Relaxed structures: P4/nmm NdOCl(001) on Pa-3 MgSe2(100)

5 cells of NdOCl(001) on 2 of MgSe2(100), with [2-10] along [011]; the film is strained by +1.1% and +1.1% in the plane and −1.1% along its normal. The learned potential PET-MAD placed the film on the substrate, for up to three pairs of terminations. DFT then relaxed up to 6 Å on each side of the interface, with the rest of the substrate held and the rest of the film rigid, and the same atoms of each slab alone.

The interface (30 Cl, 24 Mg, 30 Nd, 30 O and 48 Se atoms), relaxed in r2SCAN+rVV10:
162
Lattice="6.4411 6.4411 0 -6.4411 6.4411 0 0 0 53.76" pbc="T T F"
Se -0.71 0.814 7.297
Se -2.513 4.031 7.293
Se 3.928 4.031 7.293
Se -0.71 7.255 7.297
Mg -0.119 3.251 8.224
Mg -3.104 6.468 8.223
Mg 3.337 6.468 8.223
Mg -0.119 9.692 8.224
Se 2.534 2.607 8.614
Se -5.755 5.831 8.617
Se 0.686 5.831 8.617
Se 2.534 9.049 8.614
Se -0.709 2.509 10.648
Se -2.512 5.727 10.649
Se 3.929 5.727 10.649
Se -0.709 8.95 10.648
Mg 3.185 3.2 11.24
Mg -6.407 6.424 11.243
Mg 0.034 6.424 11.243
Mg 3.185 9.642 11.24
Se 0.686 3.907 11.968
Se -3.907 7.127 11.968
Se 2.534 7.127 11.968
Se 0.686 10.348 11.968
Se -0.686 0.686 13.816
Se -2.534 3.907 13.816
Se 3.907 3.907 13.816
Se -0.686 7.127 13.816
Mg 0 3.22 14.503
Mg -3.22 6.441 14.503
Mg 3.22 6.441 14.503
Mg 0 9.662 14.503
Se 2.534 2.534 15.189
Se -5.755 5.755 15.189
Se 0.686 5.755 15.189
Se 2.534 8.976 15.189
Se -0.686 2.534 17.037
Se -2.534 5.755 17.037
Se 3.907 5.755 17.037
Se -0.686 8.976 17.037
Mg 0 0 17.723
Mg -3.22 3.22 17.723
Mg 3.22 3.22 17.723
Mg 0 6.441 17.723
Se 0.686 3.907 18.409
Se -3.907 7.127 18.409
Se 2.534 7.127 18.409
Se 0.686 10.348 18.409
Se -2.526 3.914 20.25
Se 3.901 3.929 20.242
Se -0.69 7.144 20.233
Se -0.692 0.701 20.261
Mg -0.037 3.212 21.009
Mg -3.187 6.432 20.958
Mg 3.246 6.441 20.996
Mg -0.032 9.664 20.952
Se 2.518 2.524 21.567
Se -5.735 5.753 21.588
Se 0.689 5.76 21.586
Se 2.515 8.985 21.595
Se -0.718 9.063 23.541
Se -2.542 5.798 23.574
Se 3.926 5.871 23.625
Se -0.676 2.615 23.683
Mg 3.133 3.268 23.995
Mg -6.305 6.47 24.049
Mg 0.078 6.537 24.005
Mg 3.073 9.73 24.043
Se 0.784 4.123 24.833
Se -3.878 7.25 24.906
Se 2.482 7.288 24.902
Se 0.596 10.415 25.005
Cl 4.432 6.293 27.638
Cl 0.18 7.529 27.576
Cl -1.184 3.715 27.655
Cl -4.743 5.107 27.747
Cl -3.515 9.11 27.665
Nd 1.608 5.059 29.018
Nd -2.259 6.345 29.037
Nd 2.921 8.947 29.046
Nd -0.967 10.234 29.026
Nd 0.308 1.191 29.063
O -1.613 1.84 30.229
O 0.958 3.145 30.191
O -2.897 4.419 30.245
O 3.542 4.436 30.208
O -0.323 5.701 30.195
O -4.185 7.013 30.212
O 2.256 6.991 30.16
O -1.611 8.291 30.197
O 0.968 9.566 30.186
O -0.315 12.148 30.239
Nd 0.321 7.641 31.346
Nd -0.962 3.782 31.38
Nd -4.83 5.064 31.375
Nd 4.179 6.35 31.374
Nd -3.539 8.939 31.359
Cl 0.322 1.202 32.694
Cl 1.61 5.067 32.694
Cl -2.254 6.355 32.694
Cl 2.898 8.932 32.694
Cl -0.966 10.22 32.694
Cl -0.965 3.777 34.411
Cl -4.83 5.065 34.411
Cl 4.188 6.354 34.411
Cl 0.323 7.642 34.411
Cl -3.542 8.93 34.411
Nd 0.322 1.201 35.734
Nd 1.61 5.066 35.734
Nd -2.255 6.354 35.734
Nd 2.898 8.93 35.734
Nd -0.967 10.218 35.734
O -1.61 1.846 36.9
O 0.965 3.133 36.9
O -2.9 4.422 36.9
O 3.543 4.423 36.9
O -0.322 5.711 36.9
O -4.187 6.999 36.9
O 2.253 6.998 36.9
O -1.612 8.286 36.9
O 0.966 9.576 36.9
O -0.324 12.151 36.9
Nd -0.967 3.779 38.063
Nd -4.832 5.067 38.063
Nd 4.186 6.355 38.063
Nd 0.321 7.644 38.063
Nd -3.543 8.932 38.063
Cl 0.322 1.202 39.386
Cl 1.61 5.067 39.386
Cl -2.254 6.355 39.386
Cl 2.898 8.932 39.386
Cl -0.966 10.22 39.386
Cl -0.965 3.777 41.103
Cl -4.83 5.065 41.103
Cl 4.188 6.354 41.103
Cl 0.323 7.642 41.103
Cl -3.542 8.93 41.103
Nd 0.32 1.201 42.485
Nd 1.608 5.065 42.485
Nd -2.257 6.354 42.485
Nd 2.896 8.93 42.485
Nd -0.968 10.218 42.485
O -1.607 1.847 43.705
O 0.967 3.136 43.704
O -2.897 4.425 43.704
O 3.546 4.423 43.705
O -0.319 5.711 43.705
O -4.183 6.999 43.705
O 2.256 7.001 43.704
O -1.609 8.289 43.704
O 0.97 9.576 43.705
O -0.321 12.154 43.704
Nd -0.967 3.78 44.928
Nd -4.832 5.069 44.928
Nd 4.185 6.357 44.928
Nd 0.321 7.645 44.928
Nd -3.544 8.933 44.928
Cl 0.322 1.205 46.355
Cl 1.61 5.069 46.355
Cl -2.255 6.357 46.355
Cl 2.898 8.934 46.355
Cl -0.967 10.222 46.355

The strained slab of P4/nmm NdOCl(001) alone (30 Cl, 30 Nd and 30 O atoms), relaxed in r2SCAN+rVV10:
90
Lattice="6.4411 6.4411 0 -6.4411 6.4411 0 0 0 32" pbc="T T F"
Cl -0.972 3.78 6.727
Cl -4.837 5.069 6.726
Cl 4.181 6.356 6.727
Cl 0.317 7.644 6.727
Cl -3.549 8.933 6.727
Nd 0.315 1.204 8.137
Nd 1.604 5.068 8.137
Nd -2.261 6.356 8.137
Nd 2.892 8.933 8.137
Nd -0.973 10.221 8.137
O -1.617 1.847 9.302
O 0.96 3.136 9.302
O -2.905 4.424 9.302
O 3.536 4.424 9.302
O -0.329 5.712 9.301
O -4.193 7 9.302
O 2.248 7 9.302
O -1.617 8.289 9.301
O 0.96 9.577 9.301
O -0.329 12.153 9.302
Nd -0.973 3.78 10.466
Nd -4.837 5.068 10.466
Nd 4.18 6.356 10.466
Nd 0.315 7.645 10.466
Nd -3.549 8.933 10.466
Cl 0.316 1.203 11.795
Cl 1.604 5.068 11.795
Cl -2.261 6.356 11.795
Cl 2.892 8.932 11.795
Cl -0.973 10.221 11.795
Cl -0.972 3.778 13.512
Cl -4.836 5.066 13.512
Cl 4.181 6.354 13.512
Cl 0.316 7.643 13.512
Cl -3.548 8.931 13.512
Nd 0.315 1.202 14.835
Nd 1.603 5.066 14.835
Nd -2.261 6.355 14.835
Nd 2.892 8.931 14.835
Nd -0.973 10.219 14.835
O -1.617 1.847 16.001
O 0.958 3.134 16.001
O -2.907 4.422 16.001
O 3.536 4.424 16.001
O -0.328 5.712 16.001
O -4.193 7 16.001
O 2.246 6.999 16.001
O -1.618 8.287 16.001
O 0.96 9.576 16.001
O -0.33 12.152 16.001
Nd -0.974 3.78 17.165
Nd -4.838 5.068 17.165
Nd 4.179 6.356 17.165
Nd 0.315 7.644 17.165
Nd -3.55 8.933 17.165
Cl 0.316 1.203 18.488
Cl 1.604 5.068 18.488
Cl -2.261 6.356 18.488
Cl 2.892 8.932 18.488
Cl -0.973 10.221 18.488
Cl -0.972 3.778 20.204
Cl -4.836 5.066 20.204
Cl 4.181 6.354 20.204
Cl 0.316 7.643 20.204
Cl -3.548 8.931 20.204
Nd 0.313 1.202 21.587
Nd 1.602 5.066 21.587
Nd -2.263 6.354 21.587
Nd 2.89 8.931 21.587
Nd -0.975 10.219 21.587
O -1.613 1.847 22.806
O 0.961 3.137 22.805
O -2.904 4.425 22.805
O 3.54 4.424 22.806
O -0.325 5.712 22.806
O -4.19 7 22.806
O 2.249 7.002 22.805
O -1.615 8.29 22.805
O 0.963 9.577 22.806
O -0.327 12.155 22.805
Nd -0.974 3.781 24.03
Nd -4.838 5.069 24.03
Nd 4.179 6.358 24.03
Nd 0.314 7.646 24.03
Nd -3.55 8.934 24.03
Cl 0.315 1.205 25.456
Cl 1.603 5.07 25.456
Cl -2.261 6.358 25.456
Cl 2.892 8.935 25.456
Cl -0.973 10.223 25.456
